Relaxed crystal structures

LiAl3As2Te2 (P-4m2), relaxed in r2SCAN:
{"group": "P-4m2", "cell": {"a": 4.115, "c": 12.321}, "sites": [["Li", "1a", 0, 0, 0], ["Al", "1d", 0, 0, 0.5], ["Al", "2f", 0.5, 0.5, 0.275], ["As", "2g", 0, 0.5, 0.3874], ["Te", "2g", 0, 0.5, 0.8559]]}

MgAl2C2 (P-3m1), relaxed in r2SCAN:
{"group": "P-3m1", "cell": {"a": 3.402, "c": 11.014}, "sites": [["Al", "1a", 0, 0, 0], ["Al", "1b", 0, 0, 0.5], ["Mg", "2d", "1/3", "2/3", 0.1608], ["Al", "2d", "1/3", "2/3", 0.6836], ["C", "2d", "1/3", "2/3", 0.8858], ["C", "2d", "1/3", "2/3", 0.38]]}

Al4SiC4 (P63cm), relaxed in r2SCAN:
{"group": "P6_3cm", "cell": {"a": 5.675, "c": 21.635}, "sites": [["Si", "2a", 0, 0, 0.003], ["Al", "4b", "1/3", "2/3", 0.0007], ["Al", "6c", 0.3338, 0, 0.0897], ["Al", "6c", 0.3366, 0, 0.3001], ["Al", "6c", 0.3304, 0, 0.8923], ["Al", "2a", 0, 0, 0.1869], ["Si", "4b", "1/3", "2/3", 0.1858], ["C", "2a", 0, 0, 0.0923], ["C", "4b", "1/3", "2/3", 0.0981], ["C", "2a", 0, 0, 0.3448], ["C", "4b", "1/3", "2/3", 0.3471], ["C", "6c", 0.3521, 0, 0.2104], ["C", "6c", 0.3174, 0, 0.9815]]}
